Relaxed structures: Ni3Sn2 with Pt on 6 of 12 Ni sites and Sb on 3 of 8 Sn sites

The cell and atoms relaxed within their starting symmetry. The learned potential PET-MAD chose the sites of any additives.

The crystal (Ni6Pt6Sb3Sn5), relaxed in r2SCAN:
20
Lattice="5.4059 0.0107 -0.0192 0.0144 7.3844 -0.0142 -0.0304 -0.016 8.4448" pbc="T T T"
Sb 1.173 6.995 0.748
Pt 2.71 1.82 0.99
Ni 0.009 2.145 1.126
Sb 4.026 4.331 1.082
Ni 1.294 4.508 1.075
Ni 1.31 0.624 3.05
Sn 4.062 0.7 3.036
Pt 5.366 5.655 3.114
Sn 1.262 3.153 3.272
Pt 2.653 5.501 3.291
Pt 2.746 1.828 5.113
Sn 4.126 4.191 5.129
Ni 4.097 6.704 5.331
Pt 0.038 1.71 5.354
Sn 1.358 6.668 5.39
Ni 4.021 2.955 7.342
Ni -0.005 5.242 7.263
Sb 1.344 3.049 7.361
Pt 2.72 5.563 7.457
Sn 4.182 0.438 7.608
